Relaxed structures: 4H SiC(0001)A on Fm-3m ZrO2(111)

4 cells of SiC(0001)A on 3 of ZrO2(111), with [2-1-10] along [1-21]; the film is strained by +1.2% and +1.2% in the plane and −0.2% along its normal. The learned potential PET-MAD placed the film on the substrate, for up to three pairs of terminations. DFT then relaxed up to 6 Å on each side of the interface, with the rest of the substrate held and the rest of the film rigid, and the same atoms of each slab alone.

The interface (40 C, 42 O, 40 Si and 21 Zr atoms), relaxed in r2SCAN+rVV10:
143
Lattice="0 6.2226 0 -5.3889 -3.1113 0 0 0 60.48" pbc="T T F"
O -5.386 -1.037 7.408
O -3.59 2.074 7.408
O -1.793 5.186 7.408
Zr -3.594 -0.008 8.202
Zr -1.798 3.103 8.202
Zr -0.002 6.214 8.202
O -5.387 1.035 8.942
O -1.794 1.035 8.942
O -3.591 4.146 8.942
O -3.592 -0.002 10.349
O -5.388 3.109 10.349
O -1.796 3.109 10.349
Zr -3.597 -2.076 11.095
Zr -1.801 1.035 11.095
Zr -0.004 4.146 11.095
O -5.388 -1.039 11.824
O -3.592 2.073 11.824
O -1.796 5.184 11.824
O -3.593 -2.074 13.294
O -1.796 1.037 13.294
O 0 4.148 13.294
Zr -1.796 -1.037 14.027
Zr -3.593 2.074 14.027
Zr 0 2.074 14.027
O -3.593 0 14.761
O 0 0 14.761
O -1.796 3.111 14.761
O -1.796 -1.037 16.227
O -3.593 2.074 16.227
O 0 2.074 16.227
Zr -3.593 0 16.96
Zr 0 0 16.96
Zr -1.796 3.111 16.96
O -3.593 -2.074 17.694
O -1.796 1.037 17.694
O 0 4.148 17.694
O -3.593 0 19.161
O 0 0 19.161
O -1.796 3.111 19.161
Zr -3.593 -2.074 19.894
Zr -1.796 1.037 19.894
Zr 0 4.148 19.894
O -1.796 -1.037 20.627
O -3.593 2.074 20.627
O 0 2.074 20.627
O -3.617 -2.062 22.083
O -1.794 1.01 22.083
O -5.368 1.052 22.082
Zr -3.524 2.119 22.814
Zr -0.074 2.112 22.815
Zr -1.793 5.103 22.815
O -1.797 3.111 23.444
O -3.595 0.002 23.525
O -0.001 6.221 23.545
O -5.277 -1.081 25.083
O -1.819 -0.919 25.08
O -3.686 2 25.084
Zr -3.594 0.002 25.563
Zr -0.003 -0.001 25.602
O -3.982 -1.98 27.037
O -1.705 0.651 27.033
O -5.115 1.322 27.032
Zr -1.817 3.112 27.874
Si -4.387 -1.633 28.641
Si -1.802 0.142 28.64
Si -4.632 1.493 28.639
C -2.613 -1.484 29.184
C -0.015 0 29.235
C -2.817 1.605 29.182
C -0.003 2.995 29.18
Si -2.661 -1.537 31.067
Si -0.015 0.001 31.112
Si -2.749 1.59 31.066
Si -0.023 3.062 31.065
C -3.607 0.001 31.693
C -0.945 1.543 31.699
C -3.604 3.148 31.7
C -0.884 4.647 31.699
Si -3.608 0.001 33.584
Si -0.922 1.557 33.591
Si -3.604 3.12 33.592
Si -0.909 4.661 33.591
C -2.71 -1.554 34.217
C -0.016 0.001 34.217
C -2.71 1.557 34.217
C -0.016 3.112 34.217
Si -2.713 -1.554 36.107
Si -0.019 0.001 36.107
Si -2.713 1.557 36.107
Si -0.019 3.113 36.107
C -4.51 -1.555 36.721
C -1.816 0.001 36.721
C -4.51 1.557 36.721
C -1.816 3.112 36.721
Si -4.51 -1.553 38.616
Si -1.816 0.002 38.616
Si -4.51 1.558 38.616
Si -1.816 3.114 38.616
C -2.713 -1.552 39.239
C -0.019 0.003 39.239
C -2.713 1.559 39.239
C -0.019 3.114 39.239
Si -2.712 -1.553 41.128
Si -0.018 0.003 41.128
Si -2.712 1.558 41.128
Si -0.018 3.114 41.128
C -3.61 0.003 41.742
C -0.915 1.559 41.742
C -3.61 3.115 41.742
C -0.915 4.67 41.742
Si -3.608 0.001 43.637
Si -0.913 1.557 43.637
Si -3.608 3.113 43.637
Si -0.913 4.668 43.637
C -2.71 -1.554 44.26
C -0.016 0.001 44.26
C -2.71 1.557 44.26
C -0.016 3.112 44.26
Si -2.713 -1.554 46.15
Si -0.019 0.001 46.15
Si -2.713 1.557 46.15
Si -0.019 3.113 46.15
C -4.51 -1.555 46.764
C -1.816 0.001 46.764
C -4.51 1.557 46.764
C -1.816 3.112 46.764
Si -4.495 -1.526 48.657
Si -1.851 -0.001 48.657
Si -4.493 1.524 48.657
Si -1.817 3.111 48.703
C -0.021 -0.002 49.098
C -2.712 -1.561 49.324
C -2.711 1.561 49.323
C -0.027 3.112 49.324
Si -0.017 0.003 50.886
Si -2.723 -1.541 51.348
Si -2.724 1.543 51.348
Si -0.004 3.114 51.347
C -3.613 0 51.676
C -0.858 1.452 51.78
C -3.736 3.112 51.785
C -0.857 4.776 51.785
Si -0.027 -0.005 53.101

The strained slab of 4H SiC(0001)A alone (40 C and 40 Si atoms), relaxed in r2SCAN+rVV10:
80
Lattice="0 6.2226 0 -5.3889 -3.1113 0 0 0 38.4" pbc="T T F"
Si -4.489 -1.506 7.106
Si -1.882 0.002 7.108
Si -4.487 1.505 7.108
C -2.734 -1.534 7.351
C -0.027 -0.001 7.375
C -2.733 1.535 7.356
C -0.002 3.111 7.351
Si -2.712 1.573 9.238
Si -0.043 3.112 9.238
Si -2.713 4.654 9.238
Si -0.026 0.001 9.346
C -3.618 0.003 9.905
C -0.925 1.559 9.886
C -3.616 3.113 9.886
C -0.926 4.665 9.886
Si -3.618 0.002 11.777
Si -0.926 1.562 11.795
Si -3.613 3.114 11.795
Si -0.927 4.664 11.795
C -2.72 -1.554 12.409
C -0.025 0.002 12.409
C -2.72 1.558 12.409
C -0.025 3.113 12.409
Si -2.723 -1.553 14.299
Si -0.029 0.002 14.299
Si -2.723 1.558 14.299
Si -0.029 3.114 14.299
C -4.52 -1.554 14.913
C -1.825 0.002 14.913
C -4.52 1.558 14.913
C -1.825 3.113 14.913
Si -4.52 -1.552 16.809
Si -1.826 0.003 16.809
Si -4.52 1.559 16.809
Si -1.826 3.115 16.809
C -2.723 -1.552 17.431
C -0.029 0.004 17.431
C -2.723 1.56 17.431
C -0.029 3.115 17.431
Si -2.722 -1.552 19.32
Si -0.027 0.004 19.32
Si -2.722 1.559 19.32
Si -0.027 3.115 19.32
C -3.619 0.004 19.934
C -0.925 1.56 19.934
C -3.619 3.115 19.934
C -0.925 4.671 19.934
Si -3.618 0.002 21.829
Si -0.923 1.558 21.829
Si -3.618 3.114 21.829
Si -0.923 4.669 21.829
C -2.72 -1.554 22.452
C -0.025 0.002 22.452
C -2.72 1.558 22.452
C -0.025 3.113 22.452
Si -2.723 -1.553 24.342
Si -0.029 0.002 24.342
Si -2.723 1.558 24.342
Si -0.029 3.114 24.342
C -4.52 -1.554 24.956
C -1.825 0.002 24.956
C -4.52 1.558 24.956
C -1.825 3.113 24.956
Si -4.504 -1.525 26.85
Si -1.861 0 26.849
Si -4.503 1.525 26.849
Si -1.827 3.112 26.896
C -0.031 -0.001 27.291
C -2.722 -1.56 27.516
C -2.721 1.562 27.515
C -0.037 3.113 27.516
Si -0.026 0.004 29.079
Si -2.733 -1.54 29.54
Si -2.734 1.544 29.54
Si -0.014 3.115 29.54
C -3.623 0.001 29.869
C -0.868 1.453 29.973
C -3.746 3.113 29.977
C -0.867 4.777 29.977
Si -0.037 -0.004 31.293

The interface (40 C, 42 O, 40 Si and 21 Zr atoms), relaxed in r2SCAN+rVV10:
143
Lattice="0 6.2226 0 -5.3889 -3.1113 0 0 0 57.6" pbc="T T F"
O -5.386 -1.037 6.536
O -3.59 2.074 6.536
O -1.793 5.186 6.536
Zr -3.594 -0.008 7.33
Zr -1.798 3.103 7.33
Zr -0.002 6.214 7.33
O -5.387 1.035 8.07
O -1.794 1.035 8.07
O -3.591 4.146 8.07
O -3.592 -0.002 9.478
O -5.388 3.109 9.478
O -1.796 3.109 9.478
Zr -3.597 -2.076 10.224
Zr -1.801 1.035 10.224
Zr -0.004 4.146 10.224
O -5.388 -1.039 10.953
O -3.592 2.073 10.953
O -1.796 5.184 10.953
O -3.593 -2.074 12.422
O -1.796 1.037 12.422
O 0 4.148 12.422
Zr -1.796 -1.037 13.156
Zr -3.593 2.074 13.156
Zr 0 2.074 13.156
O -3.593 0 13.889
O 0 0 13.889
O -1.796 3.111 13.889
O -1.796 -1.037 15.356
O -3.593 2.074 15.356
O 0 2.074 15.356
Zr -3.593 0 16.089
Zr 0 0 16.089
Zr -1.796 3.111 16.089
O -3.593 -2.074 16.822
O -1.796 1.037 16.822
O 0 4.148 16.822
O -3.593 0 18.289
O 0 0 18.289
O -1.796 3.111 18.289
Zr -3.593 -2.074 19.023
Zr -1.796 1.037 19.023
Zr 0 4.148 19.023
O -1.796 -1.037 19.756
O -3.593 2.074 19.756
O 0 2.074 19.756
O -3.578 -2.061 21.236
O -1.83 1.004 21.23
O -5.369 1.051 21.179
Zr -0.038 2.097 21.922
Zr -1.781 5.124 21.949
Zr -3.53 2.103 21.968
O -1.705 3.106 22.62
O -0.004 6.201 22.635
O -3.705 0.027 22.748
O -1.834 -0.998 24.153
O -3.505 2.262 24.159
O -0.078 1.893 24.398
Zr -5.386 2.93 24.729
Zr -3.662 -0.029 24.854
Zr -1.683 3.044 25.292
O -5.263 1.063 25.578
O -3.328 -1.883 26.225
C -2.372 1.069 26.275
O -1.071 0.255 26.525
Si -3.365 -1.786 27.932
Si -3.233 1.28 27.993
Si -0.729 2.867 27.952
Si -0.71 -0.17 28.145
C -4.259 -0.238 28.54
C -4.241 2.859 28.513
C -1.591 4.468 28.611
C -1.537 1.346 28.802
Si -4.253 -0.232 30.476
Si -4.242 2.877 30.489
Si -1.571 4.449 30.514
Si -1.554 1.339 30.604
C -5.13 -1.788 31.14
C -5.151 1.328 31.107
C -2.463 2.899 31.148
C -2.467 -0.226 31.154
Si -5.15 -1.78 33.034
Si -2.456 -0.224 33.034
Si -5.15 1.331 33.034
Si -2.456 2.887 33.034
C -4.253 -0.224 33.657
C -1.558 1.331 33.657
C -4.253 2.887 33.657
C -1.558 4.443 33.657
Si -4.256 -0.224 35.547
Si -1.561 1.331 35.547
Si -4.256 2.887 35.547
Si -1.561 4.443 35.547
C -3.358 -1.78 36.161
C -0.664 -0.225 36.161
C -3.358 1.331 36.161
C -0.664 2.887 36.161
Si -3.358 -1.779 38.056
Si -0.664 -0.223 38.056
Si -3.358 1.333 38.056
Si -0.664 2.888 38.056
C -4.256 -0.222 38.678
C -1.562 1.333 38.678
C -4.256 2.889 38.678
C -1.562 4.444 38.678
Si -4.255 -0.223 40.568
Si -1.56 1.333 40.568
Si -4.255 2.888 40.568
Si -1.56 4.444 40.568
C -5.152 -1.778 41.181
C -2.458 -0.222 41.181
C -5.152 1.333 41.181
C -2.458 2.889 41.181
Si -5.15 -1.78 43.077
Si -2.456 -0.224 43.077
Si -5.15 1.331 43.077
Si -2.456 2.887 43.077
C -4.253 -0.224 43.7
C -1.558 1.331 43.7
C -4.253 2.887 43.7
C -1.558 4.443 43.7
Si -4.256 -0.224 45.589
Si -1.561 1.331 45.589
Si -4.256 2.887 45.589
Si -1.561 4.443 45.589
C -3.358 -1.78 46.204
C -0.664 -0.225 46.204
C -3.358 1.331 46.204
C -0.664 2.887 46.204
Si -3.359 -1.782 48.096
Si -0.672 -0.214 48.102
Si -3.346 1.33 48.102
Si -0.672 2.874 48.103
C -4.269 -0.205 48.703
C -1.563 1.33 48.695
C -4.27 2.866 48.703
C -1.54 4.442 48.703
Si -4.141 -0.427 50.599
Si -4.153 3.079 50.604
Si -1.786 4.446 50.606
Si -1.567 1.333 50.676
C -5.189 -1.779 51.095
C -2.448 -0.198 51.1
C -2.45 2.865 51.09

The strained slab of 4H SiC(0001)A alone (40 C and 40 Si atoms), relaxed in r2SCAN+rVV10:
80
Lattice="0 6.2226 0 -5.3889 -3.1113 0 0 0 38.4" pbc="T T F"
C -2.333 -0.198 7.08
Si -3.13 -1.578 8.142
Si -0.74 -0.199 8.142
Si -3.131 1.18 8.142
C -4.13 2.912 8.49
Si -0.538 2.911 8.697
C -4.157 -0.2 8.96
C -1.423 1.379 8.961
C -1.423 4.444 8.96
Si -4.13 2.91 10.648
Si -4.131 -0.201 10.821
Si -1.436 1.356 10.821
Si -1.436 4.465 10.821
C -5.019 -1.774 11.385
C -2.334 -0.201 11.41
C -5.019 1.371 11.386
C -2.354 2.91 11.386
Si -5.029 -1.758 13.293
Si -2.334 -0.202 13.293
Si -5.029 1.354 13.293
Si -2.334 2.909 13.293
C -4.131 -0.202 13.916
C -1.436 1.354 13.916
C -4.131 2.909 13.916
C -1.436 4.465 13.916
Si -4.134 -0.202 15.805
Si -1.44 1.354 15.805
Si -4.134 2.909 15.805
Si -1.44 4.465 15.805
C -3.236 -1.758 16.42
C -0.542 -0.202 16.42
C -3.236 1.353 16.42
C -0.542 2.909 16.42
Si -3.237 -1.756 18.315
Si -0.542 -0.201 18.315
Si -3.237 1.355 18.315
Si -0.542 2.911 18.315
C -4.134 -0.2 18.937
C -1.44 1.355 18.937
C -4.134 2.911 18.937
C -1.44 4.467 18.937
Si -4.133 -0.201 20.826
Si -1.438 1.355 20.826
Si -4.133 2.911 20.826
Si -1.438 4.466 20.826
C -5.03 -1.756 21.44
C -2.336 -0.2 21.44
C -5.03 1.356 21.44
C -2.336 2.911 21.44
Si -5.029 -1.758 23.336
Si -2.334 -0.202 23.336
Si -5.029 1.354 23.336
Si -2.334 2.909 23.336
C -4.131 -0.202 23.959
C -1.436 1.354 23.959
C -4.131 2.909 23.959
C -1.436 4.465 23.959
Si -4.134 -0.202 25.848
Si -1.44 1.354 25.848
Si -4.134 2.909 25.848
Si -1.44 4.465 25.848
C -3.236 -1.758 26.462
C -0.542 -0.202 26.462
C -3.236 1.353 26.462
C -0.542 2.909 26.462
Si -3.237 -1.76 28.355
Si -0.55 -0.192 28.361
Si -3.224 1.352 28.361
Si -0.55 2.896 28.362
C -4.147 -0.183 28.962
C -1.441 1.353 28.953
C -4.148 2.888 28.961
C -1.418 4.464 28.962
Si -4.019 -0.405 30.857
Si -1.445 1.355 30.935
Si -4.031 3.102 30.863
Si -1.664 4.468 30.864
C -2.328 2.887 31.349
C -5.067 -1.756 31.354
C -2.326 -0.176 31.359

The interface (40 C, 42 O, 40 Si and 21 Zr atoms), relaxed in r2SCAN+rVV10:
143
Lattice="0 6.2226 0 -5.3889 -3.1113 0 0 0 57.6" pbc="T T F"
O -5.386 -1.037 6.554
O -3.59 2.074 6.554
O -1.793 5.186 6.554
Zr -3.594 -0.008 7.348
Zr -1.798 3.103 7.348
Zr -0.002 6.214 7.348
O -5.387 1.035 8.088
O -1.794 1.035 8.088
O -3.591 4.146 8.088
O -3.592 -0.002 9.496
O -5.388 3.109 9.496
O -1.796 3.109 9.496
Zr -3.597 -2.076 10.241
Zr -1.801 1.035 10.241
Zr -0.004 4.146 10.241
O -5.388 -1.039 10.97
O -3.592 2.073 10.97
O -1.796 5.184 10.97
O -3.593 -2.074 12.44
O -1.796 1.037 12.44
O 0 4.148 12.44
Zr -1.796 -1.037 13.174
Zr -3.593 2.074 13.174
Zr 0 2.074 13.174
O -3.593 0 13.907
O 0 0 13.907
O -1.796 3.111 13.907
O -1.796 -1.037 15.373
O -3.593 2.074 15.373
O 0 2.074 15.373
Zr -3.593 0 16.107
Zr 0 0 16.107
Zr -1.796 3.111 16.107
O -3.593 -2.074 16.84
O -1.796 1.037 16.84
O 0 4.148 16.84
O -3.593 0 18.307
O 0 0 18.307
O -1.796 3.111 18.307
Zr -3.593 -2.074 19.04
Zr -1.796 1.037 19.04
Zr 0 4.148 19.04
O -1.796 -1.037 19.774
O -3.593 2.074 19.774
O 0 2.074 19.774
O -1.743 1.066 21.197
O -3.597 4.096 21.26
O -0.055 4.166 21.262
Zr -5.378 -1.031 21.962
Zr -1.828 -1.017 21.969
Zr -3.596 2.039 21.974
O -3.528 0.041 22.512
O -0.076 0.022 22.81
O -1.825 3.02 22.824
O -5.16 -0.906 24.071
O -2.016 -1.106 24.239
O -3.772 1.905 24.268
Zr -5.377 -3.069 24.973
Zr -3.561 0.006 25.002
Zr -1.744 3.103 24.983
O -1.748 1.075 25.555
C -0.642 1.673 26.298
O -3.417 3.439 26.282
O -0.596 4.684 26.281
Si -3.463 0.117 27.869
Si -3.449 3.299 27.988
Si -0.716 4.78 27.983
Si -0.76 1.671 28.096
C -4.349 -1.413 28.632
C -1.657 0.093 28.582
C -4.322 1.716 28.561
C -1.659 3.264 28.61
Si -4.338 -1.407 30.505
Si -1.66 0.122 30.484
Si -4.33 1.7 30.477
Si -1.655 3.262 30.51
C -3.446 0.147 31.126
C -0.756 1.691 31.114
C -3.448 3.255 31.129
C -0.739 4.808 31.12
Si -3.446 0.141 33.011
Si -0.751 1.696 33.011
Si -3.446 3.252 33.011
Si -0.751 4.808 33.011
C -5.242 -2.971 33.625
C -2.548 -1.415 33.625
C -5.242 0.14 33.625
C -2.548 1.696 33.625
Si -5.243 -2.969 35.52
Si -2.548 -1.414 35.52
Si -5.243 0.142 35.52
Si -2.548 1.697 35.52
C -3.446 0.143 36.142
C -0.751 1.698 36.142
C -3.446 3.254 36.142
C -0.751 4.809 36.142
Si -3.444 0.142 38.032
Si -0.75 1.698 38.032
Si -3.444 3.253 38.032
Si -0.75 4.809 38.032
C -4.342 -1.413 38.646
C -1.647 0.143 38.646
C -4.342 1.698 38.646
C -1.647 3.254 38.646
Si -4.34 -1.415 40.541
Si -1.646 0.141 40.541
Si -4.34 1.696 40.541
Si -1.646 3.252 40.541
C -3.442 0.141 41.164
C -0.748 1.696 41.164
C -3.442 3.252 41.164
C -0.748 4.808 41.164
Si -3.446 0.141 43.053
Si -0.751 1.696 43.053
Si -3.446 3.252 43.053
Si -0.751 4.808 43.053
C -5.242 -2.971 43.668
C -2.548 -1.415 43.668
C -5.242 0.14 43.668
C -2.548 1.696 43.668
Si -5.243 -2.969 45.563
Si -2.548 -1.414 45.563
Si -5.243 0.142 45.563
Si -2.548 1.697 45.563
C -3.446 0.143 46.185
C -0.751 1.698 46.185
C -3.446 3.254 46.185
C -0.751 4.809 46.185
Si -3.427 0.141 48.085
Si -0.761 1.68 48.084
Si -3.446 3.252 48.08
Si -0.761 4.826 48.084
C -4.335 -1.431 48.666
C -1.65 0.142 48.655
C -4.336 1.713 48.666
C -1.666 3.254 48.666
Si -4.446 -1.242 50.576
Si -1.651 0.142 50.634
Si -4.454 1.512 50.572
Si -1.433 3.252 50.569
C -3.421 0.139 51.059
C -0.763 1.672 51.059
C -0.767 4.831 51.062

The strained slab of 4H SiC(0001)A alone (40 C and 40 Si atoms), relaxed in r2SCAN+rVV10:
80
Lattice="0 6.2226 0 -5.3889 -3.1113 0 0 0 38.4" pbc="T T F"
C -5.29 0.133 7.064
Si -3.709 0.132 8.13
Si -0.693 1.874 8.13
Si -0.693 4.613 8.13
C -1.698 0.132 8.49
Si -3.495 3.243 8.733
C -4.379 -1.448 8.964
C -4.379 1.711 8.964
C -1.726 3.243 8.963
Si -1.699 0.131 10.644
Si -4.399 -1.415 10.833
Si -4.399 1.677 10.833
Si -1.688 3.243 10.832
C -3.478 0.131 11.398
C -0.809 1.673 11.397
C -3.495 3.243 11.447
C -0.809 4.813 11.397
Si -3.494 0.131 13.306
Si -0.8 1.687 13.306
Si -3.494 3.243 13.306
Si -0.8 4.799 13.306
C -5.291 -2.98 13.921
C -2.597 -1.425 13.921
C -5.291 0.131 13.921
C -2.597 1.687 13.921
Si -5.292 -2.979 15.816
Si -2.597 -1.423 15.816
Si -5.292 0.133 15.816
Si -2.597 1.688 15.816
C -3.495 0.133 16.438
C -0.8 1.689 16.438
C -3.495 3.245 16.438
C -0.8 4.8 16.438
Si -3.493 0.133 18.327
Si -0.799 1.688 18.327
Si -3.493 3.244 18.327
Si -0.799 4.8 18.327
C -4.391 -1.422 18.941
C -1.696 0.133 18.941
C -4.391 1.689 18.941
C -1.696 3.245 18.941
Si -4.389 -1.424 20.837
Si -1.694 0.131 20.837
Si -4.389 1.687 20.837
Si -1.694 3.243 20.837
C -3.491 0.131 21.459
C -0.797 1.687 21.459
C -3.491 3.243 21.459
C -0.797 4.798 21.459
Si -3.494 0.131 23.349
Si -0.8 1.687 23.349
Si -3.494 3.243 23.349
Si -0.8 4.799 23.349
C -5.291 -2.98 23.963
C -2.597 -1.425 23.963
C -5.291 0.131 23.963
C -2.597 1.687 23.963
Si -5.292 -2.979 25.859
Si -2.597 -1.423 25.859
Si -5.292 0.133 25.859
Si -2.597 1.688 25.859
C -3.495 0.133 26.481
C -0.8 1.689 26.481
C -3.495 3.245 26.481
C -0.8 4.8 26.481
Si -3.476 0.132 28.381
Si -0.81 1.671 28.379
Si -3.494 3.243 28.376
Si -0.81 4.817 28.379
C -4.384 -1.44 28.962
C -1.698 0.133 28.951
C -4.385 1.703 28.962
C -1.715 3.245 28.962
Si -4.495 -1.251 30.871
Si -1.7 0.133 30.93
Si -4.502 1.503 30.867
Si -1.482 3.243 30.864
C -3.47 0.13 31.354
C -0.812 1.663 31.355
C -0.815 4.822 31.358
